Relaxed structures from a DFT study of C at the Σ7 (321)[-111] symmetric tilt grain boundary in bcc Mo

They can include metastable forms and reference structures, such as a clean host or a free molecule. Learned potentials proposed many of the starting structures, and made any amorphous part.

A periodic cell (CMo150), relaxed in r2SCAN with the first 20 atoms held:
151
Lattice="7.2764 6.8065 0 -6.3669 6.8065 0 0 0 25.7458" pbc="T T T"
Mo -0.894 1.156 0.536
Mo -4.533 7.961 0.536
Mo -1.804 7.962 0.536
Mo 0.925 7.962 0.536
Mo 3.654 7.962 0.536
Mo -1.869 3.673 0.943
Mo 0.859 3.672 0.943
Mo 3.588 3.673 0.943
Mo -0.05 10.479 0.943
Mo 2.678 10.479 0.943
Mo 0.036 1.312 23.963
Mo -3.602 8.119 23.963
Mo -0.873 8.119 23.963
Mo 1.855 8.119 23.963
Mo 4.584 8.119 23.963
Mo -2.767 5.698 24.999
Mo -0.039 5.698 24.999
Mo 2.69 5.698 24.999
Mo 5.419 5.698 24.999
Mo 1.78 12.504 24.999
Mo -5.459 6.006 2.041
Mo -2.73 6.006 2.042
Mo 0.001 6.006 2.039
Mo 2.73 6.007 2.039
Mo 5.457 6.006 2.042
Mo -0.002 1.7 2.892
Mo -3.641 8.507 2.891
Mo -0.91 8.508 2.89
Mo 1.817 8.508 2.893
Mo 4.545 8.507 2.896
Mo -3.627 4.088 3.635
Mo -0.896 4.087 3.632
Mo 1.833 4.088 3.632
Mo -1.805 10.895 3.632
Mo 0.922 10.894 3.635
Mo -4.55 6.527 4.534
Mo -1.82 6.528 4.531
Mo 0.909 6.53 4.531
Mo 3.638 6.531 4.534
Mo 6.365 6.528 4.535
Mo -1.816 2.166 5.368
Mo 0.914 2.167 5.364
Mo -2.719 8.972 5.359
Mo 0.006 8.975 5.37
Mo 2.733 8.973 5.372
Mo -2.712 4.586 6.184
Mo 0.019 4.588 6.182
Mo 2.75 4.591 6.18
Mo -0.891 11.395 6.187
Mo 1.836 11.395 6.191
Mo 0.018 0.226 7.047
Mo -3.62 7.032 7.038
Mo -0.892 7.036 7.037
Mo 1.84 7.039 7.045
Mo 4.564 7.035 7.051
Mo 1.862 2.649 7.878
Mo -0.894 2.656 7.902
Mo -1.797 9.464 7.91
Mo 0.93 9.462 7.922
Mo 3.657 9.468 7.924
Mo -4.517 5.056 8.695
Mo -1.797 5.067 8.675
Mo 0.946 5.088 8.67
Mo 3.676 5.073 8.69
Mo 0.028 11.873 8.696
Mo -5.415 7.519 9.548
Mo -2.687 7.541 9.553
Mo 0.03 7.551 9.559
Mo 2.774 7.561 9.579
Mo 5.497 7.555 9.57
Mo 0.146 3.114 10.398
Mo 2.801 3.116 10.52
Mo -0.861 9.909 10.538
Mo 1.866 9.912 10.547
Mo -2.656 3.126 10.628
Mo -3.668 5.539 11.083
Mo -0.925 5.521 11.062
Mo 4.549 5.541 11.089
Mo 1.832 5.551 11.057
Mo 0.89 12.326 11.086
Mo -0.817 1.213 12.126
Mo -4.465 7.923 12.106
Mo -1.744 7.922 12.134
Mo 0.97 7.905 12.138
C -0.832 3.505 12.226
Mo 3.689 7.917 12.173
Mo -0.071 5.553 13.388
Mo 2.676 5.603 13.398
Mo -2.798 5.658 13.412
Mo 5.418 5.651 13.413
Mo 1.766 12.476 13.409
Mo 0.934 3.07 13.791
Mo -2.708 9.919 13.831
Mo 0.004 9.94 13.841
Mo 2.705 9.944 13.853
Mo -1.899 3.148 13.962
Mo -4.57 7.587 14.924
Mo -1.839 7.579 14.917
Mo 0.866 7.583 14.903
Mo 3.583 7.582 14.938
Mo 6.314 7.608 14.918
Mo -3.678 5.104 15.793
Mo -0.938 5.097 15.791
Mo 1.786 5.09 15.765
Mo 4.523 5.099 15.769
Mo 0.884 11.91 15.776
Mo -0.043 2.707 16.536
Mo 2.695 2.708 16.508
Mo -0.943 9.518 16.514
Mo 1.775 9.517 16.523
Mo 4.489 9.51 16.567
Mo -5.479 7.087 17.417
Mo -2.742 7.083 17.42
Mo -0.013 7.08 17.416
Mo 2.705 7.071 17.418
Mo 5.439 7.079 17.423
Mo 3.623 4.639 18.25
Mo -1.834 4.644 18.264
Mo 0.898 4.638 18.255
Mo -0.015 11.448 18.253
Mo 2.709 11.454 18.262
Mo -0.926 2.225 19.079
Mo 1.804 2.224 19.072
Mo -1.838 9.03 19.067
Mo 0.889 9.029 19.07
Mo 3.617 9.03 19.072
Mo -3.651 6.592 19.93
Mo -0.92 6.59 19.929
Mo 1.808 6.589 19.929
Mo 4.536 6.588 19.928
Mo 0.897 13.399 19.931
Mo -2.735 4.164 20.801
Mo -0.004 4.164 20.799
Mo 2.725 4.164 20.798
Mo -0.916 10.97 20.797
Mo 1.812 10.97 20.801
Mo 0.902 1.756 21.577
Mo -2.737 8.562 21.576
Mo -0.009 8.562 21.576
Mo 2.718 8.56 21.578
Mo 5.447 8.562 21.577
Mo -4.559 6.096 22.441
Mo -1.83 6.096 22.441
Mo 0.898 6.094 22.442
Mo 3.627 6.094 22.442
Mo 6.355 6.095 22.44
Mo -0.924 3.722 23.411
Mo 1.805 3.721 23.412
Mo -1.833 10.528 23.411
Mo 0.895 10.528 23.409
Mo 3.624 10.528 23.412

A periodic cell (CMo150), relaxed in r2SCAN with the first 20 atoms held:
151
Lattice="7.2764 6.8065 0 -6.3669 6.8065 0 0 0 25.7458" pbc="T T T"
Mo -0.894 1.156 0.536
Mo -4.533 7.961 0.536
Mo -1.804 7.962 0.536
Mo 0.925 7.962 0.536
Mo 3.654 7.962 0.536
Mo -1.869 3.673 0.943
Mo 0.859 3.672 0.943
Mo 3.588 3.673 0.943
Mo -0.05 10.479 0.943
Mo 2.678 10.479 0.943
Mo 0.036 1.312 23.963
Mo -3.602 8.119 23.963
Mo -0.873 8.119 23.963
Mo 1.855 8.119 23.963
Mo 4.584 8.119 23.963
Mo -2.767 5.698 24.999
Mo -0.039 5.698 24.999
Mo 2.69 5.698 24.999
Mo 5.419 5.698 24.999
Mo 1.78 12.504 24.999
Mo -5.481 5.988 2.041
Mo -2.751 5.988 2.04
Mo -0.023 5.986 2.039
Mo 2.707 5.988 2.041
Mo 5.435 5.987 2.04
Mo -0.025 1.667 2.895
Mo -3.664 8.473 2.895
Mo -0.937 8.473 2.896
Mo 1.792 8.474 2.896
Mo 4.521 8.474 2.895
Mo -3.658 4.052 3.63
Mo -0.929 4.051 3.631
Mo 1.8 4.052 3.631
Mo -1.838 10.858 3.63
Mo 0.889 10.857 3.628
Mo -4.589 6.478 4.534
Mo -1.861 6.48 4.533
Mo 0.867 6.478 4.532
Mo 3.597 6.478 4.531
Mo 6.326 6.479 4.532
Mo -1.859 2.108 5.363
Mo 0.87 2.11 5.365
Mo -2.772 8.916 5.367
Mo -0.044 8.916 5.367
Mo 2.686 8.915 5.365
Mo -2.764 4.523 6.184
Mo -0.037 4.523 6.184
Mo 2.693 4.523 6.184
Mo -0.943 11.329 6.185
Mo 1.785 11.332 6.188
Mo -0.037 0.154 7.044
Mo -3.678 6.962 7.045
Mo -0.955 6.962 7.042
Mo 1.775 6.958 7.037
Mo 4.508 6.957 7.037
Mo -0.948 2.573 7.9
Mo 1.776 2.578 7.905
Mo -1.868 9.385 7.907
Mo 0.863 9.382 7.901
Mo 3.596 9.38 7.899
Mo -4.589 4.989 8.701
Mo -1.867 4.993 8.697
Mo 0.86 4.99 8.695
Mo 3.596 4.988 8.694
Mo -0.038 11.794 8.7
Mo 2.685 7.436 9.541
Mo 5.429 7.43 9.543
Mo -5.488 7.436 9.561
Mo -2.774 7.443 9.564
Mo -0.045 7.453 9.551
Mo -2.788 3.019 10.445
Mo -0.053 3.03 10.487
Mo 2.678 3.037 10.504
Mo -0.951 9.84 10.494
Mo 1.769 9.838 10.48
Mo -3.702 5.401 11.142
Mo -0.994 5.427 11.109
Mo 1.735 5.422 11.091
Mo 4.48 5.425 11.099
Mo 0.857 12.226 11.122
Mo 3.59 7.857 12.036
Mo -0.943 1.087 12.072
Mo -4.576 7.917 12.115
Mo -1.843 7.921 12.099
Mo 0.892 7.895 12.098
Mo -1.936 3.327 13.198
Mo 2.67 5.686 13.414
Mo 5.394 5.73 13.418
Mo -0.033 5.779 13.406
Mo 1.745 12.588 13.447
Mo -2.805 5.822 13.457
Mo 0.009 10.023 13.737
Mo 2.686 10.052 13.66
Mo 0.872 3.187 13.799
Mo -2.689 9.985 13.776
Mo 3.622 7.702 14.832
Mo -1.789 7.71 14.928
Mo 0.927 7.683 14.912
Mo 6.378 7.74 14.92
C -0.997 3.062 14.987
Mo -4.534 7.704 14.952
Mo -0.898 5.112 15.728
Mo -3.656 5.201 15.781
Mo 1.853 5.186 15.784
Mo 4.57 5.185 15.763
Mo 0.911 11.974 15.771
Mo 4.585 9.614 16.419
Mo 2.78 2.796 16.528
Mo -0.889 9.595 16.505
Mo 1.83 9.599 16.481
Mo 0.156 2.764 16.694
Mo -5.416 7.128 17.434
Mo -2.679 7.14 17.418
Mo 0.04 7.155 17.41
Mo 2.778 7.174 17.384
Mo 5.495 7.161 17.401
Mo -1.779 4.698 18.248
Mo 0.031 11.508 18.248
Mo 2.767 11.495 18.239
Mo 0.96 4.734 18.267
Mo 3.68 4.714 18.252
Mo 3.66 9.089 19.049
Mo -0.894 2.276 19.089
Mo 1.879 2.271 19.108
Mo -1.787 9.084 19.07
Mo 0.935 9.083 19.058
Mo -3.607 6.631 19.928
Mo -0.883 6.637 19.928
Mo 1.852 6.649 19.924
Mo 4.573 6.639 19.921
Mo 0.937 13.439 19.928
Mo -2.705 4.198 20.794
Mo 0.031 4.203 20.798
Mo 2.76 4.203 20.799
Mo -0.882 11.008 20.792
Mo 1.847 11.005 20.788
Mo 0.924 1.786 21.579
Mo -2.705 8.592 21.586
Mo 0.018 8.595 21.573
Mo 2.742 8.593 21.573
Mo 5.467 8.597 21.576
Mo -4.54 6.115 22.436
Mo -1.81 6.116 22.435
Mo 0.919 6.117 22.437
Mo 3.649 6.12 22.435
Mo 6.375 6.116 22.435
Mo -0.913 3.733 23.407
Mo 1.818 3.735 23.408
Mo -1.821 10.541 23.407
Mo 0.906 10.539 23.405
Mo 3.636 10.54 23.404

A periodic cell (CMo150), relaxed in r2SCAN with the first 20 atoms held:
151
Lattice="7.2764 6.8065 0 -6.3669 6.8065 0 0 0 25.7458" pbc="T T T"
Mo -0.894 1.156 0.536
Mo -4.533 7.961 0.536
Mo -1.804 7.962 0.536
Mo 0.925 7.962 0.536
Mo 3.654 7.962 0.536
Mo -1.869 3.673 0.943
Mo 0.859 3.672 0.943
Mo 3.588 3.673 0.943
Mo -0.05 10.479 0.943
Mo 2.678 10.479 0.943
Mo 0.036 1.312 23.963
Mo -3.602 8.119 23.963
Mo -0.873 8.119 23.963
Mo 1.855 8.119 23.963
Mo 4.584 8.119 23.963
Mo -2.767 5.698 24.999
Mo -0.039 5.698 24.999
Mo 2.69 5.698 24.999
Mo 5.419 5.698 24.999
Mo 1.78 12.504 24.999
Mo -5.47 5.997 2.038
Mo -2.742 5.997 2.037
Mo -0.014 5.997 2.036
Mo 2.716 5.997 2.037
Mo 5.445 5.997 2.035
Mo -0.016 1.683 2.891
Mo -3.654 8.489 2.891
Mo -0.926 8.489 2.891
Mo 1.803 8.489 2.891
Mo 4.531 8.489 2.892
Mo -3.645 4.069 3.627
Mo -0.917 4.069 3.628
Mo 1.811 4.069 3.626
Mo -1.826 10.876 3.627
Mo 0.903 10.876 3.627
Mo -4.571 6.502 4.528
Mo -1.844 6.502 4.528
Mo 0.884 6.501 4.526
Mo 3.614 6.502 4.526
Mo 6.344 6.503 4.529
Mo -1.842 2.136 5.361
Mo 0.887 2.136 5.361
Mo -2.751 8.943 5.359
Mo -0.022 8.942 5.36
Mo 2.705 8.944 5.362
Mo -2.741 4.553 6.182
Mo -0.013 4.553 6.179
Mo 2.716 4.555 6.177
Mo -0.92 11.361 6.177
Mo 1.808 11.362 6.179
Mo -0.013 0.188 7.034
Mo -3.653 6.994 7.037
Mo -0.923 6.996 7.032
Mo 1.803 6.996 7.032
Mo 4.531 6.997 7.034
Mo -0.923 2.616 7.9
Mo 1.807 2.612 7.896
Mo -1.831 9.42 7.892
Mo 0.893 9.422 7.9
Mo 3.619 9.425 7.898
Mo -4.557 5.03 8.693
Mo -1.831 5.027 8.693
Mo 0.897 5.032 8.681
Mo 3.623 5.027 8.674
Mo -0.009 11.833 8.679
Mo -2.717 7.482 9.535
Mo -0.003 7.489 9.545
Mo 2.719 7.494 9.548
Mo 5.438 7.487 9.525
Mo -5.465 7.489 9.554
Mo -2.733 3.063 10.492
Mo 0.006 3.06 10.475
Mo 2.759 3.092 10.465
Mo -0.9 9.883 10.494
Mo 1.817 9.871 10.498
Mo -3.679 5.458 11.11
Mo -0.952 5.471 11.092
Mo 1.774 5.475 11.079
Mo 4.505 5.495 11.073
Mo 0.859 12.263 11.082
Mo -4.364 7.943 12.028
Mo -0.921 1.122 12.051
Mo -1.725 7.939 12.107
Mo 0.948 7.926 12.106
Mo 3.642 7.915 12.113
Mo -2.752 5.714 13.427
Mo -0.021 5.695 13.413
Mo 2.695 5.658 13.404
Mo 5.363 5.653 13.411
Mo 1.742 12.565 13.42
C 0.553 1.096 13.497
Mo -1.885 3.228 13.784
Mo -2.699 9.967 13.835
Mo 0.033 9.992 13.803
Mo 2.737 9.999 13.79
Mo 0.887 3.169 13.908
Mo 0.915 7.647 14.915
Mo 3.616 7.647 14.911
Mo 6.335 7.644 14.931
Mo -1.773 7.656 14.935
Mo -4.423 7.619 15.034
Mo -3.63 5.133 15.773
Mo -0.905 5.148 15.78
Mo 1.823 5.146 15.776
Mo 4.551 5.15 15.783
Mo 0.909 11.945 15.781
Mo -0.004 2.758 16.529
Mo 2.741 2.771 16.548
Mo -0.909 9.568 16.526
Mo 1.811 9.564 16.514
Mo 4.542 9.56 16.503
Mo -5.455 7.121 17.427
Mo -2.695 7.117 17.449
Mo 0.022 7.122 17.422
Mo 2.743 7.129 17.416
Mo 5.456 7.124 17.439
Mo -1.805 4.675 18.256
Mo 0.923 4.685 18.26
Mo 3.648 4.682 18.265
Mo 0.013 11.483 18.263
Mo 2.741 11.482 18.255
Mo -0.909 2.257 19.08
Mo 1.823 2.257 19.08
Mo -1.811 9.063 19.081
Mo 0.914 9.065 19.073
Mo 3.638 9.065 19.074
Mo -3.63 6.616 19.932
Mo -0.897 6.616 19.938
Mo 1.828 6.619 19.934
Mo 4.555 6.618 19.933
Mo 0.917 13.423 19.937
Mo -2.718 4.187 20.801
Mo 0.01 4.186 20.801
Mo 2.74 4.186 20.8
Mo -0.898 10.993 20.8
Mo 1.831 10.993 20.801
Mo 0.912 1.774 21.581
Mo -2.724 8.582 21.581
Mo 0.005 8.581 21.58
Mo 2.732 8.581 21.577
Mo 5.459 8.583 21.576
Mo -4.548 6.107 22.443
Mo -1.82 6.108 22.441
Mo 0.909 6.107 22.443
Mo 3.637 6.107 22.44
Mo 6.367 6.108 22.437
Mo -0.918 3.728 23.41
Mo 1.811 3.729 23.413
Mo -1.828 10.536 23.411
Mo 0.901 10.536 23.41
Mo 3.63 10.535 23.41

A periodic cell (CMo150), relaxed in r2SCAN with the first 20 atoms held:
151
Lattice="7.2764 6.8065 0 -6.3669 6.8065 0 0 0 25.7458" pbc="T T T"
Mo -0.894 1.156 0.536
Mo -4.533 7.961 0.536
Mo -1.804 7.962 0.536
Mo 0.925 7.962 0.536
Mo 3.654 7.962 0.536
Mo -1.869 3.673 0.943
Mo 0.859 3.672 0.943
Mo 3.588 3.673 0.943
Mo -0.05 10.479 0.943
Mo 2.678 10.479 0.943
Mo 0.036 1.312 23.963
Mo -3.602 8.119 23.963
Mo -0.873 8.119 23.963
Mo 1.855 8.119 23.963
Mo 4.584 8.119 23.963
Mo -2.767 5.698 24.999
Mo -0.039 5.698 24.999
Mo 2.69 5.698 24.999
Mo 5.419 5.698 24.999
Mo 1.78 12.504 24.999
Mo -5.461 5.987 2.039
Mo -2.733 5.986 2.039
Mo -0.004 5.987 2.039
Mo 2.725 5.987 2.038
Mo 5.454 5.986 2.038
Mo -0.007 1.667 2.895
Mo -3.642 8.473 2.895
Mo -0.914 8.473 2.895
Mo 1.814 8.473 2.896
Mo 4.543 8.473 2.896
Mo -3.632 4.05 3.631
Mo -0.902 4.051 3.632
Mo 1.827 4.051 3.631
Mo -1.812 10.857 3.632
Mo 0.917 10.857 3.632
Mo -4.555 6.48 4.533
Mo -1.827 6.479 4.533
Mo 0.903 6.479 4.533
Mo 3.63 6.479 4.534
Mo 6.359 6.479 4.533
Mo -1.824 2.109 5.369
Mo 0.908 2.109 5.364
Mo -2.731 8.917 5.365
Mo -0.003 8.916 5.367
Mo 2.725 8.918 5.368
Mo -2.718 4.525 6.189
Mo 0.011 4.524 6.184
Mo 2.735 4.524 6.186
Mo -0.904 11.331 6.186
Mo 1.827 11.329 6.185
Mo 0.004 0.153 7.038
Mo -3.628 6.959 7.038
Mo -0.896 6.959 7.041
Mo 1.826 6.962 7.045
Mo 4.552 6.96 7.043
Mo -0.898 2.577 7.903
Mo 1.834 2.574 7.9
Mo -1.805 9.381 7.901
Mo 0.917 9.384 7.908
Mo 3.646 9.383 7.907
Mo -4.53 4.986 8.696
Mo -1.797 4.985 8.697
Mo 0.93 4.989 8.703
Mo 3.649 4.989 8.7
Mo 0.013 11.796 8.694
Mo -5.429 7.431 9.535
Mo -2.684 7.428 9.54
Mo 0.03 7.438 9.561
Mo 5.481 7.445 9.557
Mo 2.754 7.451 9.561
Mo -2.692 3.025 10.501
Mo 0.038 3.014 10.482
Mo 2.768 3.015 10.484
Mo -0.888 9.837 10.505
Mo 1.848 9.83 10.504
Mo -3.636 5.412 11.102
Mo -0.905 5.409 11.132
Mo 1.802 5.413 11.126
Mo 4.536 5.429 11.095
Mo 0.898 12.226 11.097
Mo -4.451 7.798 12.04
Mo -0.846 1.08 12.078
Mo -1.739 7.882 12.093
Mo 0.972 7.901 12.106
Mo 3.715 7.905 12.118
Mo 1.144 3.106 13.315
Mo -2.756 5.707 13.434
Mo 2.74 5.742 13.42
Mo 5.442 5.695 13.413
Mo 1.796 12.499 13.421
Mo -0.02 5.748 13.464
Mo -2.619 9.967 13.71
Mo 0.082 9.969 13.767
Mo 2.77 9.979 13.778
Mo -1.744 3.198 13.856
C 0.075 4.063 14.74
Mo -4.544 7.671 14.896
Mo -1.828 7.697 14.904
Mo 0.917 7.682 14.928
Mo 3.643 7.67 14.923
Mo 6.37 7.653 14.883
Mo 1.778 5.115 15.736
Mo -3.683 5.169 15.787
Mo 4.556 5.159 15.766
Mo 0.906 11.963 15.771
Mo -1.075 5.312 15.908
Mo -0.004 2.8 16.451
Mo 2.737 2.766 16.523
Mo -0.919 9.587 16.515
Mo 1.806 9.585 16.516
Mo 4.528 9.586 16.522
Mo -5.455 7.145 17.407
Mo 2.74 7.136 17.413
Mo 5.47 7.149 17.406
Mo -2.758 7.181 17.449
Mo 0.013 7.166 17.443
Mo 3.632 4.705 18.233
Mo -1.841 4.691 18.299
Mo 0.898 4.707 18.251
Mo -0.001 11.505 18.252
Mo 2.721 11.505 18.264
Mo -0.919 2.271 19.072
Mo 1.797 2.29 19.065
Mo -1.83 9.09 19.074
Mo 0.906 9.085 19.072
Mo 3.628 9.075 19.073
Mo -3.648 6.641 19.938
Mo -0.916 6.641 19.939
Mo 1.82 6.63 19.931
Mo 4.547 6.632 19.923
Mo 0.907 13.445 19.923
Mo -2.731 4.197 20.808
Mo 0.002 4.198 20.803
Mo 2.728 4.201 20.792
Mo -0.911 11.009 20.79
Mo 1.816 11.006 20.798
Mo 0.902 1.789 21.578
Mo -2.737 8.597 21.577
Mo -0.004 8.593 21.579
Mo 2.725 8.59 21.575
Mo 5.452 8.591 21.576
Mo -4.557 6.116 22.441
Mo -1.826 6.117 22.441
Mo 0.904 6.115 22.438
Mo 3.633 6.115 22.437
Mo 6.359 6.116 22.436
Mo -0.921 3.734 23.409
Mo 1.807 3.733 23.408
Mo -1.832 10.54 23.407
Mo 0.895 10.539 23.406
Mo 3.626 10.54 23.406

A periodic cell (CMo150), relaxed in r2SCAN with the first 20 atoms held:
151
Lattice="7.2764 6.8065 0 -6.3669 6.8065 0 0 0 25.7458" pbc="T T T"
Mo -0.894 1.156 0.536
Mo -4.533 7.961 0.536
Mo -1.804 7.962 0.536
Mo 0.925 7.962 0.536
Mo 3.654 7.962 0.536
Mo -1.869 3.673 0.943
Mo 0.859 3.672 0.943
Mo 3.588 3.673 0.943
Mo -0.05 10.479 0.943
Mo 2.678 10.479 0.943
Mo 0.036 1.312 23.963
Mo -3.602 8.119 23.963
Mo -0.873 8.119 23.963
Mo 1.855 8.119 23.963
Mo 4.584 8.119 23.963
Mo -2.767 5.698 24.999
Mo -0.039 5.698 24.999
Mo 2.69 5.698 24.999
Mo 5.419 5.698 24.999
Mo 1.78 12.504 24.999
Mo -5.459 5.995 2.04
Mo -2.731 5.995 2.039
Mo 0 5.996 2.039
Mo 2.728 5.995 2.039
Mo 5.458 5.994 2.038
Mo -0.002 1.681 2.895
Mo -3.639 8.486 2.892
Mo -0.911 8.486 2.893
Mo 1.817 8.488 2.894
Mo 4.545 8.487 2.893
Mo -3.627 4.065 3.631
Mo -0.899 4.066 3.632
Mo 1.831 4.066 3.631
Mo -1.807 10.873 3.63
Mo 0.922 10.873 3.633
Mo -4.55 6.499 4.533
Mo -1.822 6.499 4.532
Mo 0.907 6.5 4.53
Mo 3.637 6.5 4.531
Mo 6.365 6.499 4.534
Mo -1.816 2.134 5.37
Mo 0.916 2.132 5.362
Mo -2.722 8.94 5.362
Mo 0.003 8.941 5.366
Mo 2.729 8.941 5.369
Mo -2.713 4.553 6.191
Mo 0.017 4.55 6.183
Mo 2.746 4.552 6.181
Mo -0.892 11.359 6.184
Mo 1.837 11.356 6.188
Mo 0.018 0.181 7.041
Mo -3.619 6.988 7.044
Mo -0.891 6.989 7.041
Mo 1.833 6.996 7.041
Mo 4.561 6.992 7.043
Mo -0.889 2.609 7.895
Mo 1.849 2.606 7.89
Mo -1.793 9.418 7.896
Mo 0.923 9.421 7.911
Mo 3.657 9.419 7.911
Mo -4.515 5.019 8.707
Mo -1.787 5.022 8.703
Mo 0.939 5.034 8.687
Mo 3.667 5.03 8.688
Mo 0.032 11.833 8.699
Mo -5.416 7.472 9.549
Mo -2.678 7.466 9.55
Mo 0.026 7.486 9.564
Mo 2.755 7.504 9.561
Mo 5.494 7.494 9.553
Mo 0.055 3.055 10.437
Mo -2.678 3.05 10.513
Mo 2.798 3.075 10.456
Mo -0.871 9.882 10.515
Mo 1.859 9.869 10.516
Mo -0.891 5.424 11.146
Mo -3.627 5.454 11.12
Mo 1.82 5.503 11.08
Mo 4.545 5.499 11.077
Mo 0.906 12.288 11.11
Mo -4.42 7.898 12.039
Mo -1.732 7.928 12.103
Mo 0.991 7.928 12.129
Mo 3.753 7.946 12.129
Mo -0.801 1.123 12.162
Mo 1.049 3.421 13.011
Mo 5.4 5.619 13.409
Mo 2.721 5.732 13.422
Mo 1.778 12.496 13.444
Mo -2.783 5.76 13.463
Mo -0.051 5.786 13.466
Mo -2.671 9.944 13.776
Mo 0.039 9.951 13.81
Mo 2.743 10.011 13.777
Mo -1.791 3.243 13.852
C 0.024 2.131 14.141
Mo -1.845 7.678 14.939
Mo 0.902 7.679 14.949
Mo 3.585 7.661 14.919
Mo -4.652 7.763 14.858
Mo 6.206 7.466 15.013
Mo 1.793 5.131 15.772
Mo 4.499 5.098 15.784
Mo -3.664 5.16 15.785
Mo -0.942 5.186 15.813
Mo 0.898 11.919 15.79
Mo -0.048 2.772 16.447
Mo 2.7 2.758 16.549
Mo -0.941 9.56 16.537
Mo 1.791 9.567 16.529
Mo 4.509 9.557 16.51
Mo -5.481 7.123 17.403
Mo -2.763 7.132 17.41
Mo -0.014 7.127 17.435
Mo 2.71 7.109 17.426
Mo 5.418 7.1 17.46
Mo -1.833 4.676 18.251
Mo 0.898 4.682 18.252
Mo 3.62 4.672 18.269
Mo -0.017 11.477 18.266
Mo 2.718 11.485 18.26
Mo -0.927 2.261 19.055
Mo 1.786 2.257 19.066
Mo -1.842 9.061 19.079
Mo 0.896 9.058 19.079
Mo 3.62 9.067 19.079
Mo -3.653 6.617 19.925
Mo -0.927 6.618 19.929
Mo 1.806 6.616 19.937
Mo 4.533 6.619 19.939
Mo 0.9 13.424 19.93
Mo -2.733 4.183 20.797
Mo -0.008 4.186 20.793
Mo 2.719 4.183 20.802
Mo -0.916 10.99 20.802
Mo 1.812 10.994 20.8
Mo 0.895 1.775 21.571
Mo -2.743 8.58 21.576
Mo -0.01 8.579 21.58
Mo 2.72 8.583 21.58
Mo 5.45 8.58 21.578
Mo -4.558 6.107 22.44
Mo -1.831 6.107 22.438
Mo 0.895 6.107 22.44
Mo 3.626 6.106 22.441
Mo 6.356 6.108 22.44
Mo -0.925 3.728 23.408
Mo 1.802 3.728 23.41
Mo -1.834 10.534 23.41
Mo 0.894 10.536 23.411
Mo 3.624 10.535 23.406
